Relaxed structures: Im-3m Li(110) on C2/m CuAl(001)

14 cells of Li(110) on 5 of CuAl(001), with [1-12] along [1-30]; the film is strained by +1.9% and −0.5% in the plane and +0.1% along its normal. The learned potential PET-MAD placed the film on the substrate, for up to three pairs of terminations. DFT then relaxed up to 6 Å on each side of the interface, with the rest of the substrate held and the rest of the film rigid, and the same atoms of each slab alone.

The interface (Al75Cu75Li70), relaxed in r2SCAN+rVV10:
220
Lattice="6.0933 5.966 0 -8.1243 11.932 0 0 0 40.32" pbc="T T F"
Cu -0.007 0.29 7.035
Cu -2.038 6.256 7.035
Cu 2.024 6.256 7.035
Al -4.069 7.652 7.029
Al -0.007 7.651 7.029
Al 4.056 7.651 7.029
Cu -4.069 12.222 7.035
Cu -0.007 12.222 7.035
Al -6.1 13.617 7.029
Al -2.038 13.617 7.029
Al -0.006 4.882 7.175
Al 4.056 4.882 7.175
Al -6.099 10.848 7.175
Al -2.037 10.848 7.175
Al 2.025 10.848 7.175
Cu -0.005 2.494 8.18
Cu -2.036 4.038 8.226
Cu 2.026 4.038 8.226
Cu -2.036 8.46 8.18
Cu 2.026 8.46 8.18
Cu -4.067 10.004 8.226
Cu -0.005 10.004 8.226
Cu -4.067 14.426 8.18
Cu -0.005 14.426 8.18
Cu -2.036 15.97 8.226
Al 0 0.186 9.522
Al -2.031 6.152 9.522
Al 2.031 6.152 9.522
Al -4.062 12.118 9.522
Al 0 12.118 9.522
Al 2.03 2.207 9.767
Al -4.064 8.173 9.767
Al -0.001 8.173 9.767
Al 4.061 8.173 9.767
Al -2.032 14.139 9.767
Al -0.004 4.18 10.013
Al 4.058 4.18 10.013
Al -6.097 10.146 10.013
Al -2.035 10.146 10.013
Al 2.027 10.146 10.013
Cu -4.064 6.29 11.228
Cu -0.002 6.29 11.228
Cu 4.061 6.29 11.228
Cu -6.095 12.256 11.228
Cu -2.033 12.256 11.228
Cu -0.001 1.933 11.261
Cu -2.033 7.899 11.261
Cu 2.03 7.899 11.261
Cu -4.064 13.865 11.261
Cu -0.001 13.865 11.261
Cu 0 4.128 12.543
Cu 4.062 4.128 12.543
Al -2.031 5.571 12.517
Al 2.031 5.571 12.517
Cu -6.093 10.094 12.543
Cu -2.031 10.094 12.543
Cu 2.031 10.094 12.543
Al -4.062 11.537 12.517
Al 0 11.537 12.517
Al -2.031 17.503 12.517
Al 2.031 2.684 12.568
Al -4.062 8.65 12.568
Al 0 8.65 12.568
Al 4.062 8.65 12.568
Al -2.031 14.616 12.568
Cu -4.062 6.315 13.82
Cu 0 6.315 13.82
Cu 4.062 6.315 13.82
Cu -6.093 12.281 13.82
Cu -2.031 12.281 13.82
Cu 0 1.987 13.888
Cu -2.031 7.953 13.888
Cu 2.031 7.953 13.888
Cu -4.062 13.919 13.888
Cu 0 13.919 13.888
Al 0 4.069 15.132
Al 4.062 4.069 15.132
Al -6.093 10.035 15.132
Al -2.031 10.035 15.132
Al 2.031 10.035 15.132
Al 0 0.113 15.348
Al -2.031 6.079 15.348
Al 2.031 6.079 15.348
Al -4.062 12.045 15.348
Al 0 12.045 15.348
Al 2.031 2.122 15.563
Al -4.062 8.088 15.563
Al 0 8.088 15.563
Al 4.062 8.088 15.563
Al -2.031 14.054 15.563
Cu -2.031 4.204 16.807
Cu 2.031 4.204 16.807
Cu -4.062 10.17 16.807
Cu 0 10.17 16.807
Cu -2.031 16.136 16.807
Cu 0 5.842 16.875
Cu 4.062 5.842 16.875
Cu -6.093 11.808 16.875
Cu -2.031 11.808 16.875
Cu 2.031 11.808 16.875
Cu 2.024 2.057 18.131
Cu -4.063 8.027 18.128
Cu 4.057 8.026 18.142
Al -6.099 9.47 18.142
Al 2.028 9.482 18.149
Al -4.066 15.441 18.137
Al -0.001 0.608 18.189
Al -0.008 3.511 18.158
Al -2.03 6.58 18.186
Al 2.029 6.581 18.182
Cu -0.003 8.024 18.158
Al -2.032 9.483 18.162
Al -4.066 12.549 18.181
Al -0.001 12.537 18.187
Cu -2.035 13.985 18.151
Cu 2.017 4.226 19.445
Cu 4.055 5.857 19.444
Cu -4.066 10.198 19.443
Cu -6.094 11.807 19.445
Cu -2.043 11.821 19.45
Cu -2.027 4.224 19.454
Cu -0.001 5.852 19.451
Cu -0.007 10.172 19.47
Cu 2.033 11.831 19.45
Cu -2.034 16.137 19.452
Al -4.055 7.969 20.706
Al -6.1 13.894 20.711
Al -0.007 7.867 20.817
Al 4.053 7.921 20.77
Al -2.038 13.839 20.823
Al 4.051 4.063 21.02
Al 2.058 10.06 21.049
Al -0.006 4.183 21.147
Al -6.091 10.025 21.054
Al -2.07 10.13 21.13
Al 0.025 12.004 21.136
Al -0.003 0.024 21.164
Al -2.068 6.026 21.189
Al 2.088 5.995 21.201
Al -4.14 11.957 21.216
Cu -0.02 2.094 22.266
Cu 1.984 8.089 22.341
Cu 0.016 9.775 22.268
Cu -2.045 15.74 22.329
Cu 2.025 3.72 22.361
Cu -2.025 3.768 22.395
Cu -2.042 8.119 22.39
Cu -0.047 14.036 22.408
Cu -4.022 14.056 22.364
Cu -4.075 9.651 22.451
Li -4.121 6.787 23.201
Li -6.014 13.191 23.455
Li 1.661 5.937 23.846
Li 3.974 7.619 23.794
Li -0.689 11.623 23.763
Li -3.615 11.759 23.838
Li 3.921 4.225 23.851
Li -1.584 5.792 23.854
Li -6.079 10.127 23.871
Li -2.129 17.783 23.906
Li -0.049 8.086 24.005
Li 2.053 10.009 23.958
Li 0.166 3.582 24.119
Li -2.099 14.058 24.069
Li -2.881 9 24.897
Li 0.382 13.786 25.774
Li -4.652 14.319 25.888
Li 0.622 1.358 26.219
Li -1.666 3.538 26.189
Li 1.877 8 26.164
Li -0.253 10.186 26.226
Li -1.912 15.9 26.25
Li -3.7 5.685 26.304
Li 4.032 5.996 26.346
Li -5.118 11.161 26.32
Li 1.369 4.718 26.384
Li -0.921 6.796 26.39
Li -2.313 12.403 26.422
Li 1.134 3.009 28.653
Li 3.89 4.288 28.653
Li -1.042 5.14 28.653
Li 1.714 6.419 28.653
Li -3.219 7.271 28.653
Li 4.47 7.697 28.653
Li -0.462 8.549 28.653
Li -5.395 9.402 28.653
Li 2.294 9.828 28.653
Li -2.638 10.68 28.653
Li -7.571 11.532 28.653
Li 0.118 11.959 28.653
Li -4.814 12.811 28.653
Li -2.058 14.089 28.653
Li 0.841 1.309 31.072
Li -1.335 3.44 31.072
Li 1.421 4.718 31.072
Li -3.511 5.571 31.072
Li 4.178 5.997 31.072
Li -0.755 6.849 31.072
Li 2.002 8.127 31.072
Li -2.931 8.98 31.072
Li -0.175 10.258 31.072
Li -5.107 11.111 31.072
Li -2.351 12.389 31.072
Li 0.406 13.667 31.072
Li -4.527 14.52 31.072
Li -1.771 15.798 31.072
Li 1.119 3.02 33.437
Li 3.875 4.298 33.437
Li -1.058 5.15 33.437
Li 1.699 6.429 33.437
Li -3.234 7.281 33.437
Li 4.455 7.707 33.437
Li -0.477 8.56 33.437
Li -5.41 9.412 33.437
Li 2.279 9.838 33.437
Li -2.653 10.69 33.437
Li -7.586 11.543 33.437
Li 0.103 11.969 33.437
Li -4.83 12.821 33.437
Li -2.073 14.099 33.437

The strained slab of Im-3m Li(110) alone (Li70), relaxed in r2SCAN+rVV10:
70
Lattice="6.0933 5.966 0 -8.1243 11.932 0 0 0 23.04" pbc="T T F"
Li 1.165 3.012 6.726
Li 3.896 4.319 6.74
Li 1.716 6.439 6.735
Li -3.224 7.261 6.736
Li -0.475 8.555 6.741
Li -5.398 9.394 6.749
Li 2.281 9.845 6.746
Li -2.655 10.674 6.74
Li -7.557 11.54 6.735
Li 0.091 11.972 6.747
Li -4.803 12.809 6.726
Li -2.081 14.108 6.738
Li -1.03 5.137 6.751
Li 4.483 7.717 6.758
Li 0.834 1.314 9.106
Li -1.317 3.45 9.13
Li 1.437 4.718 9.108
Li -3.482 5.578 9.118
Li 4.184 5.986 9.119
Li -0.73 6.852 9.115
Li 2.023 8.13 9.113
Li -2.907 8.973 9.112
Li -0.146 10.247 9.116
Li -5.088 11.127 9.108
Li -2.321 12.38 9.105
Li 0.429 13.67 9.12
Li -4.506 14.512 9.101
Li -1.745 15.801 9.11
Li 1.18 3.006 11.53
Li 3.936 4.285 11.53
Li -0.996 5.137 11.53
Li 1.76 6.415 11.53
Li -3.173 7.268 11.53
Li 4.516 7.694 11.53
Li -0.416 8.546 11.53
Li -5.349 9.398 11.53
Li 2.34 9.824 11.53
Li -2.592 10.677 11.53
Li -7.525 11.529 11.53
Li 0.164 11.955 11.53
Li -4.768 12.807 11.53
Li -2.012 14.086 11.53
Li 0.887 1.306 13.949
Li -1.289 3.437 13.949
Li 1.467 4.715 13.949
Li -3.465 5.567 13.949
Li 4.224 5.993 13.949
Li -0.709 6.846 13.949
Li 2.048 8.124 13.949
Li -2.885 8.976 13.949
Li -0.128 10.255 13.949
Li -5.061 11.107 13.949
Li -2.305 12.385 13.949
Li 0.452 13.664 13.949
Li -4.481 14.516 13.949
Li -1.724 15.795 13.949
Li 1.165 3.016 16.314
Li 3.921 4.295 16.314
Li -1.011 5.147 16.314
Li 1.745 6.425 16.314
Li -3.188 7.278 16.314
Li 4.502 7.704 16.314
Li -0.431 8.556 16.314
Li -5.364 9.409 16.314
Li 2.325 9.835 16.314
Li -2.607 10.687 16.314
Li -7.54 11.539 16.314
Li 0.149 11.965 16.314
Li -4.783 12.818 16.314
Li -2.027 14.096 16.314

The interface (Al75Cu75Li70), relaxed in r2SCAN+rVV10:
220
Lattice="6.0933 5.966 0 -8.1243 11.932 0 0 0 40.32" pbc="T T F"
Al -0.003 0.045 6.973
Al 2.025 2.29 6.982
Al -2.034 6.011 6.973
Al 2.028 6.011 6.973
Al -4.068 8.256 6.982
Al -0.006 8.256 6.982
Al 4.056 8.256 6.982
Al -4.065 11.977 6.973
Al -0.003 11.977 6.973
Al -2.037 14.222 6.982
Al -0.007 4.137 7.338
Al 4.056 4.137 7.338
Al -6.1 10.103 7.338
Al -2.038 10.103 7.338
Al 2.025 10.103 7.338
Cu -4.064 6.32 8.537
Cu -0.002 6.32 8.537
Cu 4.061 6.32 8.537
Cu -6.095 12.286 8.537
Cu -2.033 12.286 8.537
Cu -0.003 1.963 8.574
Cu -2.034 7.929 8.574
Cu 2.028 7.929 8.574
Cu -4.065 13.895 8.574
Cu -0.003 13.895 8.574
Al -2.033 5.584 9.848
Al 2.03 5.584 9.848
Al -4.064 11.55 9.848
Al -0.002 11.55 9.848
Al -2.033 17.516 9.848
Al 2.029 2.708 9.883
Cu -0.004 4.15 9.914
Cu 4.058 4.15 9.914
Al -4.064 8.674 9.883
Al -0.002 8.674 9.883
Al 4.06 8.674 9.883
Cu -6.098 10.116 9.914
Cu -2.035 10.116 9.914
Cu 2.027 10.116 9.914
Al -2.033 14.64 9.883
Cu -0.002 1.979 11.197
Cu -4.064 6.332 11.173
Cu -0.002 6.332 11.173
Cu 4.06 6.332 11.173
Cu -2.033 7.945 11.197
Cu 2.029 7.945 11.197
Cu -6.095 12.298 11.173
Cu -2.033 12.298 11.173
Cu -4.064 13.911 11.197
Cu -0.002 13.911 11.197
Al 0 4.069 12.444
Al 4.062 4.069 12.444
Al -6.093 10.035 12.444
Al -2.031 10.035 12.444
Al 2.031 10.035 12.444
Al 0 0.113 12.66
Al -2.031 6.079 12.66
Al 2.031 6.079 12.66
Al -4.062 12.045 12.66
Al 0 12.045 12.66
Al 2.031 2.122 12.875
Al -4.062 8.088 12.875
Al 0 8.088 12.875
Al 4.062 8.088 12.875
Al -2.031 14.054 12.875
Cu -2.031 4.204 14.119
Cu 2.031 4.204 14.119
Cu -4.062 10.17 14.119
Cu 0 10.17 14.119
Cu -2.031 16.136 14.119
Cu 0 5.842 14.187
Cu 4.062 5.842 14.187
Cu -6.093 11.808 14.187
Cu -2.031 11.808 14.187
Cu 2.031 11.808 14.187
Al 0 3.508 15.439
Al -6.093 9.474 15.439
Al -2.031 9.474 15.439
Al 2.031 9.474 15.439
Al -4.062 15.44 15.439
Al 0 0.62 15.491
Cu 2.031 2.064 15.465
Al -2.031 6.586 15.491
Al 2.031 6.586 15.491
Cu -4.062 8.03 15.465
Cu 0 8.03 15.465
Cu 4.062 8.03 15.465
Al -4.062 12.552 15.491
Al 0 12.552 15.491
Cu -2.031 13.996 15.465
Cu -2.031 4.252 16.743
Cu 2.031 4.252 16.743
Cu -4.062 10.218 16.743
Cu 0 10.218 16.743
Cu -2.031 16.183 16.743
Cu 0 5.889 16.81
Cu 4.062 5.889 16.81
Cu -6.093 11.855 16.81
Cu -2.031 11.855 16.81
Cu 2.031 11.855 16.81
Al 4.056 7.963 18.045
Al -2.035 13.934 18.043
Al 2.029 1.986 18.052
Al -4.063 7.957 18.064
Al -0.005 7.963 18.057
Al -0.002 4.023 18.278
Al 4.057 4.026 18.283
Al -6.09 9.999 18.291
Al -2.031 9.986 18.285
Al 2.022 10.005 18.294
Al -0.005 0.051 18.488
Al -2.025 6.021 18.483
Al 2.027 6.021 18.477
Al -4.052 11.982 18.504
Al -0.012 11.984 18.511
Cu 0.006 2.129 19.723
Cu 2.022 3.758 19.744
Cu -2.042 8.094 19.736
Cu 2.015 8.103 19.718
Cu -4.094 14.068 19.73
Cu 0.027 14.077 19.749
Cu -2.039 3.763 19.752
Cu -4.06 9.736 19.767
Cu -0.004 9.734 19.773
Cu -2.032 15.704 19.758
Cu -2.033 5.925 21.026
Cu 2.037 5.927 21.003
Al -2.038 13.359 20.972
Cu -2.047 17.854 21.039
Al -0.001 4.525 21.148
Al -0.013 7.344 21.129
Al 4.061 7.35 21.062
Cu -4.046 11.905 21.071
Cu -0.024 11.913 21.078
Al 4.064 4.502 21.161
Al -4.071 7.348 21.188
Al -6.107 10.469 21.188
Al -2.02 10.5 21.165
Al 2.025 10.485 21.204
Al -6.097 13.307 21.169
Cu 0.009 2.232 22.242
Cu 2.033 8.139 22.231
Cu -2.034 3.623 22.274
Cu 2.031 3.685 22.261
Cu -2.036 8.212 22.265
Cu -4.054 9.641 22.26
Cu 0.016 9.605 22.298
Cu -4.08 14.126 22.3
Cu -0.012 14.158 22.336
Cu -2.041 15.515 22.314
Li -2.309 5.971 23.543
Li -7.682 11.81 23.508
Li 1.937 5.885 23.571
Li -4.71 11.69 23.59
Li 0.5 11.766 23.593
Li -2.113 12.963 23.567
Li 4.134 4.086 23.949
Li 4.233 7.53 23.876
Li -0.177 4.104 23.989
Li -0.077 7.795 24.026
Li -1.976 10.041 24.004
Li 1.939 2.173 24.133
Li -4.072 8.099 24.101
Li 2.21 9.584 24.136
Li -0.769 15.189 24.773
Li -3.712 13.843 26.04
Li -4.349 10.327 26.229
Li -0.569 2.594 26.326
Li 2.185 4.131 26.28
Li -2.76 4.899 26.326
Li 5.098 5.33 26.321
Li 2.571 7.366 26.281
Li -2.237 8.084 26.307
Li 0.363 9.655 26.309
Li -0.063 6.036 26.366
Li -1.745 11.661 26.372
Li -6.431 12.465 26.401
Li 0.908 12.856 26.373
Li 1.907 2.258 28.718
Li -0.269 4.388 28.718
Li 2.487 5.667 28.718
Li -2.445 6.519 28.718
Li 5.244 6.945 28.718
Li 0.311 7.797 28.718
Li -4.622 8.65 28.718
Li 3.068 9.076 28.718
Li -1.865 9.928 28.718
Li -6.798 10.78 28.718
Li 0.891 11.207 28.718
Li -4.041 12.059 28.718
Li -1.285 13.337 28.718
Li -3.461 15.468 28.718
Li -0.562 2.688 31.137
Li 2.195 3.966 31.137
Li -2.738 4.819 31.137
Li 4.951 5.245 31.137
Li 0.018 6.097 31.137
Li 2.775 7.375 31.137
Li -2.158 8.228 31.137
Li 0.599 9.506 31.137
Li -4.334 10.358 31.137
Li -1.577 11.637 31.137
Li -6.51 12.489 31.137
Li 1.179 12.915 31.137
Li -3.754 13.768 31.137
Li -0.997 15.046 31.137
Li 1.892 2.268 33.502
Li -0.284 4.398 33.502
Li 2.472 5.677 33.502
Li -2.46 6.529 33.502
Li 5.229 6.955 33.502
Li 0.296 7.808 33.502
Li -4.636 8.66 33.502
Li 3.053 9.086 33.502
Li -1.88 9.938 33.502
Li -6.813 10.791 33.502
Li 0.876 11.217 33.502
Li -4.056 12.069 33.502
Li -1.3 13.347 33.502
Li -3.476 15.478 33.502

The interface (Al75Cu75Li70), relaxed in r2SCAN+rVV10:
220
Lattice="6.0933 5.966 0 -8.1243 11.932 0 0 0 40.32" pbc="T T F"
Cu -0.001 2.421 6.857
Cu -2.035 4.031 6.904
Cu 2.027 4.031 6.904
Cu -2.032 8.387 6.857
Cu 2.03 8.387 6.857
Cu -4.066 9.997 6.904
Cu -0.004 9.997 6.904
Cu -4.063 14.353 6.857
Cu -0.001 14.353 6.857
Cu -2.035 15.963 6.904
Al -0.003 0.181 7.983
Al -2.034 6.147 7.983
Al 2.028 6.147 7.983
Al -4.065 12.113 7.983
Al -0.003 12.113 7.983
Al 2.029 2.011 8.055
Al -4.064 7.977 8.055
Al -0.002 7.977 8.055
Al 4.06 7.977 8.055
Al -2.033 13.943 8.055
Al -0.006 4.26 8.393
Al 4.056 4.26 8.393
Al -6.099 10.226 8.393
Al -2.037 10.226 8.393
Al 2.025 10.226 8.393
Cu -0.002 1.959 9.72
Cu -4.064 6.312 9.723
Cu -0.002 6.312 9.723
Cu 4.061 6.312 9.723
Cu -2.034 7.925 9.72
Cu 2.029 7.925 9.72
Cu -6.095 12.278 9.723
Cu -2.033 12.278 9.723
Cu -4.065 13.891 9.72
Cu -0.002 13.891 9.72
Al -2.031 5.558 10.944
Al 2.031 5.558 10.944
Al -4.063 11.524 10.944
Al 0 11.524 10.944
Al -2.031 17.49 10.944
Al 2.03 2.704 10.996
Cu -0.003 4.131 10.986
Cu 4.059 4.131 10.986
Al -4.063 8.67 10.996
Al -0.001 8.67 10.996
Al 4.061 8.67 10.996
Cu -6.096 10.097 10.986
Cu -2.034 10.097 10.986
Cu 2.028 10.097 10.986
Al -2.032 14.636 10.996
Cu 0 1.987 12.318
Cu -4.062 6.315 12.251
Cu 0 6.315 12.251
Cu 4.062 6.315 12.251
Cu -2.031 7.953 12.318
Cu 2.031 7.953 12.318
Cu -6.093 12.281 12.251
Cu -2.031 12.281 12.251
Cu -4.062 13.919 12.318
Cu 0 13.919 12.318
Al 0 4.069 13.562
Al 4.062 4.069 13.562
Al -6.093 10.035 13.562
Al -2.031 10.035 13.562
Al 2.031 10.035 13.562
Al 0 0.113 13.777
Al -2.031 6.079 13.777
Al 2.031 6.079 13.777
Al -4.062 12.045 13.777
Al 0 12.045 13.777
Al 2.031 2.122 13.993
Al -4.062 8.088 13.993
Al 0 8.088 13.993
Al 4.062 8.088 13.993
Al -2.031 14.054 13.993
Cu -2.031 4.204 15.237
Cu 2.031 4.204 15.237
Cu -4.062 10.17 15.237
Cu 0 10.17 15.237
Cu -2.031 16.136 15.237
Cu 0 5.842 15.305
Cu 4.062 5.842 15.305
Cu -6.093 11.808 15.305
Cu -2.031 11.808 15.305
Cu 2.031 11.808 15.305
Al 0 0.62 16.608
Cu 2.031 2.064 16.582
Al 0 3.508 16.557
Al -2.031 6.586 16.608
Al 2.031 6.586 16.608
Cu -4.062 8.03 16.582
Cu 0 8.03 16.582
Cu 4.062 8.03 16.582
Al -6.093 9.474 16.557
Al -2.031 9.474 16.557
Al 2.031 9.474 16.557
Al -4.062 12.552 16.608
Al 0 12.552 16.608
Cu -2.031 13.996 16.582
Al -4.062 15.44 16.557
Cu -2.028 4.26 17.862
Cu 2.032 4.256 17.86
Cu 0 5.874 17.916
Cu 4.062 5.874 17.92
Cu -4.065 10.227 17.86
Cu 0 10.227 17.861
Cu -6.097 11.846 17.921
Cu -2.033 11.846 17.913
Cu 2.031 11.846 17.916
Cu -2.032 16.19 17.87
Al 2.027 1.992 19.173
Al -4.066 7.972 19.154
Al -0.003 7.961 19.152
Al 4.064 7.964 19.154
Al -2.035 13.927 19.164
Al 0.004 3.993 19.385
Al 4.055 3.99 19.388
Al -6.095 9.972 19.394
Al -2.036 9.97 19.38
Al 2.035 9.962 19.375
Al 2.027 5.993 19.648
Al -4.064 11.967 19.648
Al 0 11.968 19.644
Al -0.009 0.03 19.665
Al -2.034 5.998 19.65
Cu 0.015 2.135 20.896
Cu -2.023 3.733 20.937
Cu -2.027 8.108 20.87
Cu 2.032 8.102 20.867
Cu -4.068 9.7 20.948
Cu 0.002 9.702 20.916
Cu -4.075 14.063 20.895
Cu -0.007 14.07 20.88
Cu -2.031 15.666 20.936
Cu 2.027 3.722 20.952
Al -4.058 7.363 22.04
Al 4.062 7.36 22.038
Al 0.005 4.49 22.14
Al 0.003 7.392 22.077
Al -2.021 10.432 22.137
Al 2.033 10.417 22.135
Al -2.039 13.34 22.089
Al 4.057 4.43 22.158
Cu -2.03 5.936 22.185
Cu 2.038 5.928 22.177
Al -6.098 10.443 22.175
Cu -4.057 11.893 22.175
Cu 0.007 11.886 22.176
Al -6.095 13.328 22.16
Cu -2.043 17.85 22.214
Li -0.023 2.092 23.788
Li 2.052 7.942 23.821
Li -2.056 8.02 23.809
Li 0.031 13.936 23.762
Li -2.03 3.913 23.855
Li 2.027 3.963 23.923
Li 0.028 9.834 23.883
Li -4.049 9.932 23.873
Li -4.081 13.877 23.906
Li -2.043 15.734 23.852
Li 4.08 5.946 24.256
Li -0.067 5.995 24.302
Li -1.925 11.888 24.303
Li 2.027 11.91 24.288
Li -6.385 11.793 24.534
Li 1.874 2.385 26.373
Li 0.099 8.06 26.377
Li -4.89 8.728 26.38
Li 2.747 9.333 26.396
Li -2.147 9.876 26.388
Li -1.643 13.755 26.376
Li -3.722 15.794 26.376
Li -0.395 4.278 26.451
Li 2.159 5.917 26.469
Li -2.49 6.598 26.504
Li 5.094 7.189 26.502
Li 0.378 11.471 26.52
Li -4.126 12.119 26.451
Li -0.776 2.852 28.838
Li 1.981 4.13 28.838
Li -2.952 4.983 28.838
Li 4.737 5.409 28.838
Li -0.196 6.261 28.838
Li 2.561 7.54 28.838
Li -2.372 8.392 28.838
Li 0.385 9.67 28.838
Li -4.548 10.523 28.838
Li -1.791 11.801 28.838
Li -6.724 12.653 28.838
Li 0.965 13.079 28.838
Li -3.968 13.932 28.838
Li -1.211 15.21 28.838
Li 1.688 2.43 31.257
Li -0.488 4.561 31.257
Li 2.268 5.839 31.257
Li -2.664 6.691 31.257
Li 5.025 7.118 31.257
Li 0.092 7.97 31.257
Li -4.841 8.822 31.257
Li 2.849 9.248 31.257
Li -2.084 10.101 31.257
Li -7.017 10.953 31.257
Li 0.672 11.379 31.257
Li -4.26 12.231 31.257
Li -1.504 13.51 31.257
Li -3.68 15.64 31.257
Li -0.791 2.862 33.623
Li 1.966 4.141 33.623
Li -2.967 4.993 33.623
Li 4.722 5.419 33.623
Li -0.211 6.271 33.623
Li 2.546 7.55 33.623
Li -2.387 8.402 33.623
Li 0.37 9.68 33.623
Li -4.563 10.533 33.623
Li -1.806 11.811 33.623
Li -6.739 12.664 33.623
Li 0.95 13.09 33.623
Li -3.983 13.942 33.623
Li -1.226 15.22 33.623
